Relaxed surfaces of Sr2MgPt2 (Immm)

Miller indices refer to the conventional cell with roughly a = 4.5 Å, b = 5.9 Å, c = 9.5 Å. A slab's termination, or an adsorbate's site, needn't be the most stable one. Unless it was free, the lattice is the bulk crystal's, which may come from another functional.

A (001) slab with Sr2 beyond the crystal's formula (4 Mg, 8 Pt and 10 Sr atoms), relaxed in r2SCAN:
22
Lattice="4.4014 0 0 0 11.8961 0 0 0 25.7979" pbc="T T F"
Sr 0 11.893 7.757
Sr 2.201 3.263 8.713
Sr 2.201 8.673 8.787
Mg 2.201 0.003 10.401
Pt 0 1.624 10.393
Pt 0 10.284 10.46
Pt 0 4.445 10.613
Mg 2.201 5.965 10.623
Pt 0 7.5 10.686
Sr 2.201 2.97 12.357
Sr 2.201 8.931 12.499
Sr 0 11.887 13.299
Sr 0 5.952 13.441
Pt 2.201 1.422 15.112
Mg 0 2.957 15.174
Pt 2.201 4.478 15.185
Pt 2.201 10.534 15.338
Pt 2.201 7.298 15.405
Mg 0 8.919 15.397
Sr 0 0.249 17.011
Sr 0 5.659 17.085
Sr 2.201 8.925 18.041

A (001) slab with Sr2 beyond the crystal's formula (2 Mg, 4 Pt and 6 Sr atoms), relaxed in r2SCAN:
12
Lattice="4.4014 0 0 0 5.9481 0 0 0 25.7979" pbc="T T F"
Sr 0 0 7.747
Sr 2.201 2.974 8.821
Mg 2.201 0 10.506
Pt 0 1.546 10.502
Pt 0 4.402 10.502
Sr 2.201 2.974 12.448
Sr 0 0 13.35
Pt 2.201 1.428 15.296
Mg 0 2.974 15.292
Pt 2.201 4.52 15.296
Sr 0 0 16.977
Sr 2.201 2.974 18.051

A (001) slab with Mg2Sr2 beyond the crystal's formula (6 Mg, 8 Pt and 10 Sr atoms), relaxed in r2SCAN:
24
Lattice="5.9481 0 0 0 8.8028 0 0 0 25.7979" pbc="T T F"
Sr 0 4.405 7.769
Mg 0 8.801 8.403
Sr 2.974 2.069 8.725
Sr 2.974 6.739 8.719
Pt 1.587 4.398 10.413
Pt 4.361 4.398 10.413
Mg 0 2.227 10.5
Mg 0 6.578 10.504
Pt 1.565 0.006 10.584
Pt 4.383 0.006 10.584
Sr 2.974 6.577 12.413
Sr 2.974 2.225 12.455
Sr 0 4.377 13.343
Sr 0 0.026 13.385
Pt 1.409 6.596 15.214
Pt 4.539 6.596 15.214
Mg 2.974 0.024 15.294
Mg 2.974 4.375 15.298
Pt 1.387 2.204 15.385
Pt 4.561 2.204 15.385
Sr 0 4.533 17.073
Sr 0 8.666 17.079
Mg 2.974 6.604 17.395
Sr 2.974 2.198 18.029

A (001) slab (3 Mg, 6 Pt and 6 Sr atoms), relaxed in r2SCAN:
15
Lattice="4.4014 0 0 0 5.9481 0 0 0 28.5576" pbc="T T F"
Sr 0 0 7.787
Mg 0 2.974 9.441
Pt 2.201 1.402 9.603
Pt 2.201 4.546 9.603
Sr 0 0 11.433
Sr 2.201 2.974 12.387
Mg 2.201 0 14.279
Pt 0 1.579 14.279
Pt 0 4.369 14.279
Sr 2.201 2.974 16.171
Sr 0 0 17.125
Pt 2.201 1.402 18.954
Pt 2.201 4.546 18.954
Mg 0 2.974 19.116
Sr 0 0 20.77

A (001) slab with Mg2 beyond the crystal's formula (4 Mg, 4 Pt and 4 Sr atoms), relaxed in r2SCAN:
12
Lattice="4.4014 0 0 0 5.9481 0 0 0 25.7979" pbc="T T F"
Mg 0 0 8.394
Sr 2.201 2.974 8.618
Mg 2.201 0 10.5
Pt 0 1.603 10.496
Pt 0 4.345 10.496
Sr 2.201 2.974 12.427
Sr 0 0 13.371
Pt 2.201 1.371 15.302
Mg 0 2.974 15.298
Pt 2.201 4.577 15.302
Sr 0 0 17.179
Mg 2.201 2.974 17.404
